Relaxed crystal structures

Ag2CdSiS4 (I-42m), relaxed in HSE06:
{"group": "I-42m", "cell": {"a": 5.559, "c": 11.643}, "sites": [["Ag", "4d", 0, 0.5, 0.25], ["Cd", "2a", 0, 0, 0], ["Si", "2b", 0, 0, 0.5], ["S", "8i", 0.217, 0.217, 0.3894]]}

Ag2CdGeS4 (I-42m), relaxed in HSE06:
{"group": "I-42m", "cell": {"a": 5.62, "c": 11.782}, "sites": [["Ag", "4d", 0, 0.5, 0.25], ["Cd", "2a", 0, 0, 0], ["Ge", "2b", 0, 0, 0.5], ["S", "8i", 0.2244, 0.2244, 0.386]]}

Ag2HgSiS4 (I-42m), relaxed in HSE06:
{"group": "I-42m", "cell": {"a": 5.561, "c": 11.693}, "sites": [["Ag", "4d", 0, 0.5, 0.25], ["Hg", "2a", 0, 0, 0], ["Si", "2b", 0, 0, 0.5], ["S", "8i", 0.216, 0.216, 0.3888]]}

Cu2CdGeS4 (I-42m), relaxed in HSE06:
{"group": "I-42m", "cell": {"a": 5.518, "c": 10.572}, "sites": [["Cu", "4d", 0, 0.5, 0.25], ["Cd", "2a", 0, 0, 0], ["Ge", "2b", 0, 0, 0.5], ["S", "8i", 0.2255, 0.2255, 0.3691]]}
